Relaxed structures: C2/m CuAl(001) on Pm-3m RbGeI3(110)

4 cells of CuAl(001) on 2 of RbGeI3(110), with [010] along [1-10]; the film is strained by +1.4% and −2.4% in the plane and +0.8% along its normal. The learned potential PET-MAD placed the film on the substrate, for up to three pairs of terminations. DFT then relaxed up to 6 Å on each side of the interface, with the rest of the substrate held and the rest of the film rigid, and the same atoms of each slab alone.

The interface (60 Al, 60 Cu, 12 Ge, 36 I and 12 Rb atoms), relaxed in r2SCAN+rVV10:
180
Lattice="0 8.2391 0 -11.6519 0 0 0 0 56" pbc="T T F"
I -8.716 2.89 7.554
I -2.89 2.89 7.554
I -5.855 0.082 9.006
I -0.029 0.082 9.006
Ge -8.691 0.575 8.965
Ge -2.865 0.575 8.965
Rb -11.645 4.063 9.639
Rb -5.819 4.063 9.639
I -8.743 5.958 11.115
I -2.917 5.958 11.115
I -8.732 1.713 11.495
I -2.906 1.713 11.495
Rb -5.826 0 13.342
Rb 0 0 13.342
Ge -8.739 4.12 13.342
I -5.826 4.12 13.342
Ge -2.913 4.12 13.342
I 0 4.12 13.342
I -8.739 2.06 15.402
I -2.913 2.06 15.402
I -8.739 6.179 15.402
I -2.913 6.179 15.402
Ge -8.739 0 17.462
I -5.826 0 17.462
Ge -2.913 0 17.462
I 0 0 17.462
Rb -5.826 4.12 17.462
Rb 0 4.12 17.462
I -8.739 2.06 19.521
I -2.913 2.06 19.521
I -8.739 6.179 19.521
I -2.913 6.179 19.521
Rb -5.826 0 21.581
Rb 0 0 21.581
Ge -8.739 4.12 21.581
I -5.826 4.12 21.581
Ge -2.913 4.12 21.581
I 0 4.12 21.581
I -8.739 2.06 23.641
I -2.913 2.06 23.641
I -8.739 6.179 23.641
I -2.913 6.179 23.641
Ge -8.739 0 25.701
I -5.826 0 25.701
Ge -2.913 0 25.701
I 0 0 25.701
Rb -5.826 4.12 25.701
Rb 0 4.12 25.701
I -2.911 5.996 27.611
I -8.74 6.048 27.692
I -8.906 2.004 27.98
I -2.761 1.988 27.964
Rb -5.821 0.595 29.104
Rb -11.649 8.024 29.25
I -5.905 4.278 30.266
I -3.292 7.19 31.022
I -0.215 3.379 31.242
I -8.287 7.364 31.178
Ge -3.726 2.984 31.331
Ge -8.204 3.178 31.376
Cu -8.215 1.299 32.976
Cu -3.792 1.264 33.021
Cu -9.873 3.42 33.023
Cu -8.262 5.359 33.01
Cu -3.762 5.373 32.986
Cu -2.188 3.425 33.08
Cu -9.686 7.499 33.23
Cu -2.348 7.5 33.28
Al -4.571 3.358 34.137
Cu -6.012 1.309 34.222
Al -7.466 3.351 34.165
Al -10.435 1.334 34.281
Al -1.579 1.332 34.338
Al -10.454 5.445 34.33
Cu -6.014 5.38 34.306
Al -7.381 7.462 34.342
Al -4.668 7.451 34.274
Al -1.558 5.443 34.404
Cu -0.173 7.517 34.422
Cu -0.183 3.385 34.523
Cu -8.109 1.304 35.601
Cu -3.911 1.296 35.583
Cu -9.688 3.373 35.623
Cu -8.121 5.429 35.621
Cu -3.894 5.431 35.587
Cu -2.32 3.364 35.66
Cu -9.704 7.498 35.688
Cu -2.304 7.5 35.7
Al -6.084 1.299 36.901
Al -6.087 5.447 36.923
Al -0.292 3.367 37.011
Al -0.265 7.488 36.971
Al -9.962 1.327 37.112
Al -4.185 3.377 37.08
Al -9.954 5.423 37.131
Al -4.162 7.493 37.123
Al -2.161 1.311 37.335
Al -7.941 3.368 37.298
Al -2.168 5.431 37.355
Al -7.961 7.498 37.361
Cu -0.116 1.302 38.632
Cu -5.942 3.362 38.632
Cu -0.116 5.422 38.632
Cu -5.942 7.482 38.632
Cu -4.358 1.318 38.688
Cu -10.184 3.378 38.688
Cu -4.358 5.438 38.688
Cu -10.184 7.497 38.688
Al -9.446 1.31 39.994
Al -6.638 1.311 39.953
Cu -2.215 1.312 39.973
Cu -8.041 3.372 39.973
Al -3.62 3.37 39.994
Al -0.812 3.371 39.953
Al -9.446 5.43 39.994
Al -6.638 5.431 39.953
Cu -2.215 5.432 39.973
Cu -8.041 7.492 39.973
Al -3.62 7.489 39.994
Al -0.812 7.49 39.953
Cu -4.317 1.321 41.311
Cu -0.074 1.303 41.258
Cu -10.143 3.381 41.311
Cu -5.9 3.363 41.258
Cu -4.317 5.44 41.311
Cu -0.074 5.423 41.258
Cu -10.143 7.5 41.311
Cu -5.9 7.483 41.258
Al -2.275 1.296 42.594
Al -8.101 3.356 42.594
Al -2.275 5.415 42.594
Al -8.101 7.475 42.594
Al -6.138 1.309 42.799
Al -0.312 3.369 42.799
Al -6.138 5.429 42.799
Al -0.312 7.488 42.799
Al -10.003 1.327 43.008
Al -4.176 3.387 43.008
Al -10.003 5.447 43.008
Al -4.176 7.506 43.008
Cu -7.956 1.307 44.287
Cu -0.555 1.311 44.298
Cu -6.381 3.37 44.298
Cu -2.13 3.367 44.287
Cu -7.956 5.427 44.287
Cu -0.555 5.43 44.298
Cu -6.381 7.49 44.298
Cu -2.13 7.487 44.287
Cu -10.08 1.311 45.569
Al -5.655 1.31 45.622
Al -2.844 1.309 45.593
Al -11.481 3.37 45.622
Al -8.67 3.369 45.593
Cu -4.254 3.371 45.569
Cu -10.08 5.431 45.569
Al -5.655 5.429 45.622
Al -2.844 5.428 45.593
Al -11.481 7.489 45.622
Al -8.67 7.488 45.593
Cu -4.254 7.491 45.569
Cu -7.942 1.309 46.916
Cu -0.559 1.31 46.939
Cu -6.385 3.37 46.939
Cu -2.116 3.369 46.916
Cu -7.942 5.429 46.916
Cu -0.559 5.429 46.939
Cu -6.385 7.489 46.939
Cu -2.116 7.489 46.916
Al -10.075 1.308 48.178
Al -4.249 3.368 48.178
Al -10.075 5.428 48.178
Al -4.249 7.487 48.178
Al -6.029 1.308 48.494
Al -2.485 1.307 48.492
Al -8.311 3.367 48.492
Al -0.203 3.368 48.494
Al -6.029 5.428 48.494
Al -2.485 5.427 48.492
Al -8.311 7.487 48.492
Al -0.203 7.487 48.494

The strained slab of C2/m CuAl(001) alone (60 Al and 60 Cu atoms), relaxed in r2SCAN+rVV10:
120
Lattice="0 8.2391 0 -11.6519 0 0 0 0 28.8" pbc="T T F"
Cu -8.256 1.321 6.723
Cu -3.769 1.321 6.707
Cu -9.595 3.38 6.706
Cu -2.43 3.38 6.723
Cu -8.256 5.44 6.723
Cu -3.769 5.44 6.706
Cu -9.595 7.5 6.706
Cu -2.43 7.5 6.723
Al -10.474 1.321 7.757
Al -1.577 1.321 7.794
Al -7.403 3.38 7.794
Al -4.648 3.38 7.757
Al -10.474 5.44 7.757
Al -1.577 5.44 7.793
Al -7.403 7.5 7.794
Al -4.648 7.5 7.756
Cu -6.016 1.321 7.952
Cu -0.19 3.38 7.952
Cu -6.016 5.44 7.952
Cu -0.19 7.5 7.952
Cu -3.906 1.321 9.238
Cu -9.732 3.381 9.238
Cu -3.906 5.44 9.238
Cu -9.732 7.5 9.238
Cu -8.126 1.321 9.252
Cu -2.3 3.38 9.252
Cu -8.126 5.44 9.252
Cu -2.3 7.5 9.252
Al -6.105 1.318 10.531
Al -0.279 3.378 10.531
Al -6.105 5.438 10.531
Al -0.279 7.498 10.531
Al -10.006 1.322 10.663
Al -4.18 3.382 10.663
Al -10.006 5.442 10.663
Al -4.18 7.502 10.663
Al -2.139 1.32 10.89
Al -7.966 3.38 10.89
Al -2.139 5.44 10.89
Al -7.965 7.5 10.89
Cu -0.127 1.312 12.196
Cu -5.952 3.372 12.196
Cu -0.127 5.432 12.196
Cu -5.952 7.491 12.196
Cu -4.368 1.327 12.253
Cu -10.194 3.387 12.253
Cu -4.368 5.447 12.253
Cu -10.194 7.507 12.253
Al -6.648 1.321 13.517
Cu -2.225 1.322 13.537
Cu -8.051 3.381 13.537
Al -0.823 3.38 13.517
Al -6.648 5.44 13.517
Cu -2.225 5.441 13.537
Cu -8.051 7.501 13.537
Al -0.823 7.5 13.517
Al -9.456 1.32 13.559
Al -3.63 3.38 13.559
Al -9.456 5.439 13.559
Al -3.63 7.499 13.559
Cu -0.084 1.313 14.823
Cu -5.91 3.373 14.823
Cu -0.084 5.433 14.823
Cu -5.91 7.492 14.823
Cu -4.327 1.33 14.876
Cu -10.153 3.39 14.876
Cu -4.327 5.45 14.876
Cu -10.153 7.51 14.876
Al -2.285 1.305 16.159
Al -8.111 3.365 16.159
Al -2.285 5.425 16.159
Al -8.111 7.485 16.159
Al -6.149 1.319 16.363
Al -0.323 3.378 16.363
Al -6.149 5.438 16.363
Al -0.323 7.498 16.363
Al -10.013 1.337 16.573
Al -4.187 3.397 16.573
Al -10.013 5.456 16.573
Al -4.187 7.516 16.573
Cu -7.966 1.317 17.852
Cu -0.565 1.32 17.862
Cu -6.391 3.38 17.862
Cu -2.14 3.377 17.852
Cu -7.966 5.436 17.852
Cu -0.565 5.44 17.862
Cu -6.391 7.5 17.862
Cu -2.14 7.496 17.852
Cu -10.09 1.321 19.134
Cu -4.264 3.381 19.134
Cu -10.09 5.441 19.134
Cu -4.264 7.5 19.134
Al -5.665 1.32 19.187
Al -2.854 1.318 19.158
Al -11.491 3.379 19.187
Al -8.68 3.378 19.158
Al -5.665 5.439 19.187
Al -2.854 5.438 19.158
Al -11.491 7.499 19.187
Al -8.68 7.498 19.158
Cu -7.952 1.319 20.48
Cu -0.57 1.319 20.503
Cu -6.396 3.379 20.503
Cu -2.126 3.379 20.48
Cu -7.952 5.438 20.48
Cu -0.57 5.439 20.503
Cu -6.396 7.499 20.503
Cu -2.126 7.498 20.48
Al -10.085 1.318 21.743
Al -4.259 3.378 21.743
Al -10.085 5.437 21.743
Al -4.259 7.497 21.743
Al -6.039 1.318 22.058
Al -2.495 1.317 22.056
Al -8.321 3.377 22.056
Al -0.213 3.377 22.058
Al -6.039 5.437 22.058
Al -2.495 5.436 22.056
Al -8.321 7.496 22.056
Al -0.213 7.497 22.058

The interface (60 Al, 60 Cu, 12 Ge, 36 I and 12 Rb atoms), relaxed in r2SCAN+rVV10:
180
Lattice="0 8.2391 0 -11.6519 0 0 0 0 56" pbc="T T F"
I -8.716 2.89 7.156
I -2.89 2.89 7.156
I -5.855 0.082 8.609
I -0.029 0.082 8.609
Ge -8.691 0.575 8.568
Ge -2.865 0.575 8.568
Rb -11.645 4.063 9.242
Rb -5.819 4.063 9.242
I -8.743 5.958 10.718
I -2.917 5.958 10.718
I -8.732 1.713 11.098
I -2.906 1.713 11.098
Rb -5.826 0 12.945
Rb 0 0 12.945
Ge -8.739 4.12 12.945
I -5.826 4.12 12.945
Ge -2.913 4.12 12.945
I 0 4.12 12.945
I -8.739 2.06 15.005
I -2.913 2.06 15.005
I -8.739 6.179 15.005
I -2.913 6.179 15.005
Ge -8.739 0 17.064
I -5.826 0 17.064
Ge -2.913 0 17.064
I 0 0 17.064
Rb -5.826 4.12 17.064
Rb 0 4.12 17.064
I -8.739 2.06 19.124
I -2.913 2.06 19.124
I -8.739 6.179 19.124
I -2.913 6.179 19.124
Rb -5.826 0 21.184
Rb 0 0 21.184
Ge -8.739 4.12 21.184
I -5.826 4.12 21.184
Ge -2.913 4.12 21.184
I 0 4.12 21.184
I -8.739 2.06 23.244
I -2.913 2.06 23.244
I -8.739 6.179 23.244
I -2.913 6.179 23.244
Ge -8.739 0 25.303
I -5.826 0 25.303
Ge -2.913 0 25.303
I 0 0 25.303
Rb -5.826 4.12 25.303
Rb 0 4.12 25.303
I -3.003 5.675 27.199
I -8.715 6.05 27.19
I -8.665 1.973 27.471
I -3.002 1.741 27.763
Rb -11.517 0.08 28.906
Rb -5.888 8.041 28.884
Ge -2.844 4.227 29.552
I -0.128 4.021 29.722
I -6.019 3.967 30.637
Ge -8.796 4.431 30.694
I -2.865 6.852 30.867
I -8.705 7.275 30.879
Al -9.352 4.057 33.229
Cu -5.082 4.054 33.368
Al -3.642 6.139 33.387
Al -9.435 8.13 33.411
Cu -10.866 1.953 33.538
Al -3.696 1.962 33.532
Cu -10.88 6.078 33.64
Cu -5.077 8.177 33.595
Al -6.412 1.975 33.704
Al -0.491 4.021 33.663
Al -6.39 6.122 33.719
Al -0.527 8.142 33.728
Cu -8.749 1.985 34.626
Cu -2.925 4.053 34.565
Cu -1.403 1.983 34.693
Cu -7.215 4.047 34.742
Cu -1.414 6.076 34.728
Cu -2.933 8.148 34.719
Cu -8.766 6.098 34.753
Cu -7.241 8.163 34.758
Al -11.03 1.947 36.043
Al -5.148 3.988 35.958
Al -11.056 6.11 36.1
Al -5.203 8.192 36.073
Al -9.124 4.021 36.154
Al -3.225 6.087 36.239
Al -9.061 8.174 36.246
Al -3.202 1.981 36.258
Al -7.116 2.005 36.506
Al -1.278 4.024 36.467
Al -7.079 6.068 36.509
Al -1.27 8.161 36.52
Cu -9.284 6.088 37.745
Cu -9.304 1.985 37.78
Cu -5.045 1.984 37.76
Cu -10.874 4.032 37.751
Cu -3.478 4.035 37.772
Cu -5.034 6.093 37.754
Cu -10.87 8.16 37.772
Cu -3.468 8.153 37.773
Al -11.591 1.977 39.051
Cu -7.167 1.978 39.072
Al -2.747 1.976 39.093
Al -8.573 4.036 39.093
Al -5.765 4.037 39.051
Cu -1.341 4.038 39.072
Al -11.591 6.097 39.051
Cu -7.167 6.098 39.072
Al -2.747 6.096 39.093
Al -8.573 8.156 39.093
Al -5.765 8.156 39.051
Cu -1.341 8.158 39.072
Cu -9.269 1.987 40.41
Cu -5.026 1.97 40.357
Cu -10.852 4.029 40.357
Cu -3.443 4.047 40.41
Cu -9.269 6.106 40.41
Cu -5.026 6.089 40.357
Cu -10.852 8.149 40.357
Cu -3.443 8.166 40.41
Al -7.227 1.962 41.693
Al -1.401 4.022 41.693
Al -7.227 6.082 41.693
Al -1.401 8.141 41.693
Al -11.091 1.975 41.897
Al -5.265 4.035 41.897
Al -11.091 6.095 41.897
Al -5.265 8.155 41.897
Al -3.303 1.993 42.107
Al -9.129 4.053 42.107
Al -3.303 6.113 42.107
Al -9.129 8.173 42.107
Cu -5.5 1.984 43.442
Cu -1.258 1.969 43.385
Cu -11.326 4.044 43.442
Cu -7.084 4.029 43.385
Cu -5.5 6.104 43.442
Cu -1.258 6.088 43.385
Cu -7.084 8.148 43.385
Cu -11.326 8.164 43.442
Al -10.587 1.978 44.743
Al -7.796 1.974 44.707
Cu -3.363 1.978 44.711
Cu -9.188 4.037 44.711
Al -4.761 4.038 44.743
Al -1.97 4.034 44.707
Al -10.587 6.098 44.743
Al -7.796 6.093 44.707
Cu -3.363 6.097 44.711
Cu -9.188 8.157 44.711
Al -4.761 8.158 44.743
Al -1.97 8.153 44.707
Cu -5.497 1.977 45.965
Cu -1.252 1.977 45.994
Cu -11.323 4.037 45.965
Cu -7.078 4.036 45.994
Cu -5.497 6.096 45.965
Cu -1.252 6.096 45.994
Cu -11.323 8.156 45.965
Cu -7.078 8.156 45.994
Al -3.49 1.976 47.348
Al -9.316 4.035 47.348
Al -3.49 6.095 47.348
Al -9.316 8.155 47.348
Al -11.133 1.976 47.693
Al -7.093 1.975 47.686
Al -5.308 4.036 47.693
Al -1.268 4.035 47.686
Al -11.133 6.096 47.693
Al -7.093 6.095 47.686
Al -5.308 8.155 47.693
Al -1.268 8.154 47.686
Cu -9.082 1.976 48.853
Cu -1.668 1.976 48.878
Cu -7.494 4.036 48.878
Cu -3.256 4.036 48.853
Cu -9.082 6.096 48.853
Cu -1.668 6.096 48.878
Cu -7.494 8.156 48.878
Cu -3.256 8.156 48.853

The strained slab of C2/m CuAl(001) alone (60 Al and 60 Cu atoms), relaxed in r2SCAN+rVV10:
120
Lattice="0 8.2391 0 -11.6519 0 0 0 0 28.8" pbc="T T F"
Cu -10.907 1.97 6.723
Al -3.713 1.97 6.727
Al -9.539 4.03 6.726
Cu -5.081 4.03 6.723
Cu -10.907 6.09 6.723
Al -3.713 6.089 6.726
Al -9.539 8.149 6.727
Cu -5.081 8.149 6.723
Al -6.424 1.97 6.867
Al -0.598 4.03 6.867
Al -6.424 6.089 6.867
Al -0.598 8.149 6.868
Cu -8.77 1.97 7.857
Cu -1.418 1.97 7.901
Cu -7.244 4.03 7.902
Cu -2.944 4.029 7.857
Cu -8.77 6.089 7.857
Cu -1.418 6.089 7.902
Cu -7.244 8.149 7.901
Cu -2.944 8.149 7.857
Al -11.015 1.969 9.226
Al -5.189 4.029 9.226
Al -11.015 6.09 9.226
Al -5.19 8.149 9.226
Al -3.217 1.969 9.461
Al -9.045 4.029 9.46
Al -3.218 6.089 9.461
Al -9.042 8.149 9.462
Al -7.099 1.971 9.692
Al -1.273 4.03 9.692
Al -7.099 6.088 9.692
Al -1.274 8.149 9.693
Cu -9.298 1.969 10.976
Cu -5.05 1.97 10.955
Cu -10.876 4.03 10.955
Cu -3.472 4.029 10.976
Cu -9.298 6.089 10.976
Cu -5.05 6.09 10.955
Cu -10.876 8.149 10.954
Cu -3.472 8.149 10.976
Al -11.586 1.97 12.254
Cu -7.163 1.972 12.274
Al -2.742 1.97 12.296
Al -8.568 4.029 12.296
Al -5.76 4.03 12.254
Cu -1.337 4.031 12.274
Al -11.586 6.09 12.254
Cu -7.163 6.091 12.274
Al -2.742 6.089 12.296
Al -8.568 8.149 12.296
Al -5.76 8.15 12.254
Cu -1.337 8.151 12.274
Cu -9.265 1.98 13.613
Cu -5.022 1.963 13.559
Cu -10.848 4.022 13.559
Cu -3.439 4.04 13.613
Cu -9.265 6.1 13.613
Cu -5.022 6.082 13.559
Cu -10.848 8.142 13.559
Cu -3.439 8.159 13.613
Al -7.223 1.955 14.895
Al -1.397 4.015 14.895
Al -7.223 6.075 14.895
Al -1.397 8.134 14.895
Al -11.086 1.968 15.1
Al -5.261 4.028 15.1
Al -11.086 6.088 15.1
Al -5.261 8.148 15.1
Al -3.299 1.986 15.309
Al -9.124 4.046 15.309
Al -3.299 6.106 15.309
Al -9.124 8.166 15.309
Cu -5.495 1.977 16.644
Cu -1.254 1.962 16.588
Cu -11.321 4.037 16.644
Cu -7.08 4.022 16.588
Cu -5.495 6.097 16.644
Cu -1.254 6.081 16.588
Cu -7.08 8.141 16.588
Cu -11.321 8.157 16.644
Al -10.583 1.971 17.946
Al -7.791 1.967 17.91
Cu -3.358 1.971 17.913
Cu -9.184 4.03 17.913
Al -4.757 4.031 17.946
Al -1.965 4.027 17.91
Al -10.583 6.091 17.946
Al -7.791 6.087 17.91
Cu -3.358 6.09 17.913
Al -1.965 8.146 17.91
Cu -9.184 8.15 17.913
Al -4.757 8.151 17.946
Cu -5.493 1.97 19.168
Cu -1.248 1.97 19.197
Cu -11.319 4.03 19.168
Cu -7.074 4.029 19.197
Cu -5.493 6.089 19.168
Cu -1.248 6.089 19.197
Cu -11.319 8.149 19.168
Cu -7.074 8.149 19.197
Al -3.485 1.969 20.551
Al -9.311 4.028 20.551
Al -3.485 6.088 20.551
Al -9.311 8.148 20.551
Al -11.129 1.969 20.895
Al -7.089 1.968 20.888
Al -5.303 4.029 20.895
Al -1.263 4.028 20.888
Al -11.129 6.089 20.895
Al -7.089 6.088 20.888
Al -5.303 8.149 20.895
Al -1.263 8.147 20.888
Cu -9.078 1.97 22.055
Cu -1.664 1.969 22.081
Cu -7.49 4.029 22.081
Cu -3.252 4.029 22.055
Cu -9.078 6.089 22.055
Cu -1.664 6.089 22.081
Cu -7.49 8.149 22.081
Cu -3.252 8.149 22.055
